Relaxed structures from a DFT study of atomic F adsorbed on Mo(110) precovered with 10.7 O per nm²

They can include metastable forms and reference structures, such as a clean host or a free molecule. Learned potentials proposed many of the starting structures, and made any amorphous part.

A slab (FMo64O12), relaxed in rev-vdW-DF2 with the first 32 atoms held:
77
Lattice="10.9074 0 0 -3.6358 10.2836 0 0 0 22.5" pbc="T T F"
Mo 0 0 6
Mo 2.727 0 6
Mo 5.454 0 6
Mo 8.181 0 6
Mo -0.909 2.571 6
Mo 1.818 2.571 6
Mo 4.545 2.571 6
Mo 7.272 2.571 6
Mo -1.818 5.142 6
Mo 0.909 5.142 6
Mo 3.636 5.142 6
Mo 6.363 5.142 6
Mo -2.727 7.713 6
Mo 0 7.713 6
Mo 2.727 7.713 6
Mo 5.454 7.713 6
Mo 0.909 1.285 8.226
Mo 3.636 1.285 8.226
Mo 6.363 1.285 8.226
Mo 9.089 1.285 8.226
Mo 0 3.856 8.226
Mo 2.727 3.856 8.226
Mo 5.454 3.856 8.226
Mo 8.181 3.856 8.226
Mo -0.909 6.427 8.226
Mo 1.818 6.427 8.226
Mo 4.545 6.427 8.226
Mo 7.272 6.427 8.226
Mo -1.818 8.998 8.226
Mo 0.909 8.998 8.226
Mo 3.636 8.998 8.226
Mo 6.363 8.998 8.226
Mo 1.812 2.555 10.431
Mo 9.982 2.553 10.444
Mo 0.948 5.093 10.448
Mo 3.64 5.14 10.432
Mo 8.182 0.004 10.475
Mo 4.542 2.578 10.474
Mo 7.268 2.564 10.467
Mo -1.773 5.106 10.492
Mo 6.37 5.126 10.478
Mo -2.661 7.682 10.492
Mo 0.062 7.674 10.507
Mo 2.773 7.706 10.475
Mo 5.504 7.717 10.457
Mo -3.617 10.271 10.47
Mo -0.878 10.275 10.492
Mo 1.837 10.28 10.479
Mo 0.891 1.165 12.646
Mo 5.349 3.873 12.63
Mo 3.573 1.224 12.671
Mo 9.084 1.199 12.723
Mo -0.069 3.614 12.675
Mo 2.572 3.776 12.651
Mo 8.109 3.781 12.684
Mo -0.53 6.343 12.7
Mo 7.458 6.428 12.652
Mo 2.162 6.458 12.689
Mo 4.882 6.532 12.718
Mo -1.679 8.889 12.744
Mo 3.778 9.006 12.731
Mo 6.513 8.965 12.722
Mo 6.302 1.278 12.758
Mo 1.053 8.926 12.754
O 1.002 5.044 13.677
O 3.871 5.026 13.661
O 2.22 0.3 13.873
O 4.895 0.334 13.894
O 10.443 0.32 13.909
O 7.655 0.355 13.937
O 9.432 2.871 13.896
O 6.614 3.006 13.876
O -0.34 7.944 13.921
O 2.4 8.017 13.935
O 7.81 7.971 13.897
O 5.113 8.069 13.948
F 8.699 5.511 14.072

A slab (FMo64O12), relaxed in rev-vdW-DF2 with the first 32 atoms held:
77
Lattice="10.9074 0 0 -3.6358 10.2836 0 0 0 22.5" pbc="T T F"
Mo 0 0 6
Mo 2.727 0 6
Mo 5.454 0 6
Mo 8.181 0 6
Mo -0.909 2.571 6
Mo 1.818 2.571 6
Mo 4.545 2.571 6
Mo 7.272 2.571 6
Mo -1.818 5.142 6
Mo 0.909 5.142 6
Mo 3.636 5.142 6
Mo 6.363 5.142 6
Mo -2.727 7.713 6
Mo 0 7.713 6
Mo 2.727 7.713 6
Mo 5.454 7.713 6
Mo 0.909 1.285 8.226
Mo 3.636 1.285 8.226
Mo 6.363 1.285 8.226
Mo 9.089 1.285 8.226
Mo 0 3.856 8.226
Mo 2.727 3.856 8.226
Mo 5.454 3.856 8.226
Mo 8.181 3.856 8.226
Mo -0.909 6.427 8.226
Mo 1.818 6.427 8.226
Mo 4.545 6.427 8.226
Mo 7.272 6.427 8.226
Mo -1.818 8.998 8.226
Mo 0.909 8.998 8.226
Mo 3.636 8.998 8.226
Mo 6.363 8.998 8.226
Mo 4.56 2.498 10.441
Mo 0.922 5.144 10.431
Mo 3.661 5.078 10.432
Mo 0.016 7.682 10.435
Mo -0.015 0.055 10.452
Mo 7.318 2.544 10.511
Mo -0.899 2.606 10.494
Mo 1.821 2.57 10.451
Mo 6.404 5.117 10.497
Mo 9.073 5.164 10.51
Mo 2.742 7.642 10.484
Mo 5.456 7.703 10.471
Mo -2.736 7.754 10.499
Mo 1.844 10.211 10.452
Mo -0.92 10.267 10.474
Mo 4.561 10.252 10.452
Mo 3.741 1.21 12.646
Mo 0.065 3.946 12.633
Mo 4.664 6.078 12.621
Mo -1.811 9.066 12.613
Mo 6.49 0.9 12.686
Mo 5.524 3.486 12.654
Mo 2.777 3.794 12.683
Mo 1.899 6.359 12.681
Mo -0.789 6.48 12.675
Mo 3.766 8.694 12.677
Mo 0.962 8.914 12.713
Mo 6.347 9.341 12.679
Mo 1 1.36 12.767
Mo 8.994 1.743 12.806
Mo 7.139 6.822 12.79
Mo 8.022 4.292 12.964
O 8.259 0.073 13.682
O 7.11 2.591 13.744
O 6.214 5.125 13.719
O 5.491 7.725 13.696
O 4.974 0.255 13.896
O 4.04 2.786 13.881
O 1.321 2.97 13.887
O 9.527 3.341 13.883
O 8.609 5.985 13.903
O 2.296 7.914 13.888
O -0.546 8.142 13.864
O -3.069 10.073 13.893
F 3.145 5.432 14.157

A slab (FMo64O12), relaxed in rev-vdW-DF2 with the first 32 atoms held:
77
Lattice="10.9074 0 0 -3.6358 10.2836 0 0 0 22.5" pbc="T T F"
Mo 0 0 6
Mo 2.727 0 6
Mo 5.454 0 6
Mo 8.181 0 6
Mo -0.909 2.571 6
Mo 1.818 2.571 6
Mo 4.545 2.571 6
Mo 7.272 2.571 6
Mo -1.818 5.142 6
Mo 0.909 5.142 6
Mo 3.636 5.142 6
Mo 6.363 5.142 6
Mo -2.727 7.713 6
Mo 0 7.713 6
Mo 2.727 7.713 6
Mo 5.454 7.713 6
Mo 0.909 1.285 8.226
Mo 3.636 1.285 8.226
Mo 6.363 1.285 8.226
Mo 9.089 1.285 8.226
Mo 0 3.856 8.226
Mo 2.727 3.856 8.226
Mo 5.454 3.856 8.226
Mo 8.181 3.856 8.226
Mo -0.909 6.427 8.226
Mo 1.818 6.427 8.226
Mo 4.545 6.427 8.226
Mo 7.272 6.427 8.226
Mo -1.818 8.998 8.226
Mo 0.909 8.998 8.226
Mo 3.636 8.998 8.226
Mo 6.363 8.998 8.226
Mo -0.91 10.274 10.427
Mo 5.465 0.004 10.461
Mo -0.871 2.539 10.47
Mo 1.84 2.528 10.455
Mo 4.533 2.566 10.455
Mo 7.27 2.563 10.491
Mo -1.763 5.119 10.487
Mo 0.967 5.103 10.491
Mo 3.673 5.131 10.475
Mo 6.39 5.146 10.463
Mo -2.708 7.694 10.478
Mo 0.032 7.711 10.492
Mo 2.751 7.702 10.477
Mo 5.464 7.711 10.469
Mo 4.56 10.266 10.459
Mo 7.258 10.267 10.452
Mo 6.338 1.261 12.605
Mo 8.338 3.853 12.608
Mo -1.809 8.904 12.646
Mo 0.902 1.054 12.677
Mo 3.573 1.22 12.66
Mo 9.073 1.267 12.718
Mo 0.222 3.759 12.745
Mo 2.955 3.933 12.697
Mo -0.766 6.312 12.698
Mo 1.932 6.371 12.738
Mo 4.694 6.42 12.714
Mo 6.384 8.916 12.712
Mo 0.857 8.964 12.664
Mo 5.691 3.899 12.765
Mo 7.384 6.412 12.76
Mo 3.604 8.985 12.75
O 2.014 2.437 13.699
O 4.963 2.279 13.756
O 9.597 2.927 13.833
O 10.399 0.295 13.89
O 7.593 0.403 13.874
O 0.532 5.403 13.906
O 3.288 5.474 13.919
O 6.017 5.453 13.943
O -0.501 8.01 13.857
O 7.75 8.04 13.908
O 2.177 8.056 13.878
O 4.949 8.057 13.923
F 8.653 5.47 14.16

A slab (FMo64O12), relaxed in rev-vdW-DF2 with the first 32 atoms held:
77
Lattice="10.9074 0 0 -3.6358 10.2836 0 0 0 22.5" pbc="T T F"
Mo 0 0 6
Mo 2.727 0 6
Mo 5.454 0 6
Mo 8.181 0 6
Mo -0.909 2.571 6
Mo 1.818 2.571 6
Mo 4.545 2.571 6
Mo 7.272 2.571 6
Mo -1.818 5.142 6
Mo 0.909 5.142 6
Mo 3.636 5.142 6
Mo 6.363 5.142 6
Mo -2.727 7.713 6
Mo 0 7.713 6
Mo 2.727 7.713 6
Mo 5.454 7.713 6
Mo 0.909 1.285 8.226
Mo 3.636 1.285 8.226
Mo 6.363 1.285 8.226
Mo 9.089 1.285 8.226
Mo 0 3.856 8.226
Mo 2.727 3.856 8.226
Mo 5.454 3.856 8.226
Mo 8.181 3.856 8.226
Mo -0.909 6.427 8.226
Mo 1.818 6.427 8.226
Mo 4.545 6.427 8.226
Mo 7.272 6.427 8.226
Mo -1.818 8.998 8.226
Mo 0.909 8.998 8.226
Mo 3.636 8.998 8.226
Mo 6.363 8.998 8.226
Mo -1.793 5.114 10.444
Mo 3.64 5.141 10.433
Mo 6.396 5.128 10.444
Mo 1.832 2.562 10.47
Mo 4.57 2.566 10.484
Mo 7.297 2.559 10.474
Mo 9.996 2.571 10.471
Mo 0.896 5.135 10.458
Mo 0.035 7.684 10.477
Mo 2.746 7.673 10.461
Mo 5.445 7.714 10.481
Mo 8.178 7.702 10.468
Mo -3.627 10.281 10.466
Mo -0.876 10.263 10.496
Mo 1.86 10.258 10.488
Mo 4.562 10.273 10.482
Mo 2.735 3.793 12.635
Mo 7.318 6.369 12.56
Mo -1.727 9.008 12.645
Mo 3.724 1.193 12.727
Mo 6.44 1.21 12.728
Mo 9.19 1.238 12.694
Mo 0.974 1.288 12.731
Mo 0.037 3.818 12.684
Mo 5.428 3.801 12.652
Mo 1.896 6.281 12.749
Mo -0.881 6.43 12.71
Mo 4.615 6.354 12.662
Mo 1.078 8.945 12.744
Mo 3.74 9.006 12.718
Mo 8.149 3.846 12.767
Mo 6.586 8.997 12.809
O 4.033 2.91 13.849
O 3.205 7.381 13.815
O 6.015 7.361 13.801
O 2.276 0.303 13.889
O 5.04 0.274 13.93
O 7.803 0.256 13.897
O 10.5 0.319 13.927
O 1.362 2.936 13.881
O 6.74 2.906 13.877
O 0.475 5.467 13.879
O 8.56 5.527 13.873
O -0.393 8.081 13.85
F 9.443 2.92 14.169

A slab (Mo64O12), relaxed in rev-vdW-DF2 with the first 32 atoms held:
76
Lattice="10.9074 0 0 -3.6358 10.2836 0 0 0 22.5" pbc="T T F"
Mo 0 0 6
Mo 2.727 0 6
Mo 5.454 0 6
Mo 8.181 0 6
Mo -0.909 2.571 6
Mo 1.818 2.571 6
Mo 4.545 2.571 6
Mo 7.272 2.571 6
Mo -1.818 5.142 6
Mo 0.909 5.142 6
Mo 3.636 5.142 6
Mo 6.363 5.142 6
Mo -2.727 7.713 6
Mo 0 7.713 6
Mo 2.727 7.713 6
Mo 5.454 7.713 6
Mo 0.909 1.285 8.226
Mo 3.636 1.285 8.226
Mo 6.363 1.285 8.226
Mo 9.089 1.285 8.226
Mo 0 3.856 8.226
Mo 2.727 3.856 8.226
Mo 5.454 3.856 8.226
Mo 8.181 3.856 8.226
Mo -0.909 6.427 8.226
Mo 1.818 6.427 8.226
Mo 4.545 6.427 8.226
Mo 7.272 6.427 8.226
Mo -1.818 8.998 8.226
Mo 0.909 8.998 8.226
Mo 3.636 8.998 8.226
Mo 6.363 8.998 8.226
Mo -1.795 5.115 10.428
Mo 3.639 5.142 10.443
Mo 6.403 5.122 10.446
Mo -0.901 2.566 10.452
Mo 1.837 2.561 10.476
Mo 4.572 2.569 10.488
Mo 7.294 2.556 10.456
Mo 0.897 5.138 10.471
Mo 0.024 7.686 10.474
Mo 2.741 7.677 10.472
Mo 5.451 7.715 10.497
Mo 8.175 7.702 10.472
Mo -3.627 10.279 10.47
Mo -0.88 10.267 10.495
Mo 1.85 10.263 10.477
Mo 4.559 10.274 10.489
Mo 9.158 1.238 12.648
Mo 0.022 3.845 12.65
Mo 2.766 3.821 12.636
Mo 7.317 6.333 12.569
Mo 3.702 1.206 12.731
Mo 6.426 1.213 12.719
Mo 0.935 1.33 12.745
Mo 5.434 3.804 12.662
Mo 8.202 3.803 12.732
Mo -0.883 6.442 12.705
Mo 4.648 6.354 12.663
Mo -1.758 9.02 12.656
Mo 1.045 8.957 12.719
Mo 3.685 8.976 12.719
Mo 1.914 6.324 12.79
Mo 6.602 8.979 12.851
O 6.06 7.332 13.826
O -0.408 8.094 13.848
O 2.242 0.327 13.893
O 5.026 0.277 13.92
O 7.806 0.256 13.862
O 10.457 0.342 13.917
O 4.04 2.914 13.859
O 6.792 2.896 13.865
O 1.336 2.977 13.871
O 0.475 5.47 13.859
O 8.587 5.472 13.859
O 3.283 7.333 13.855
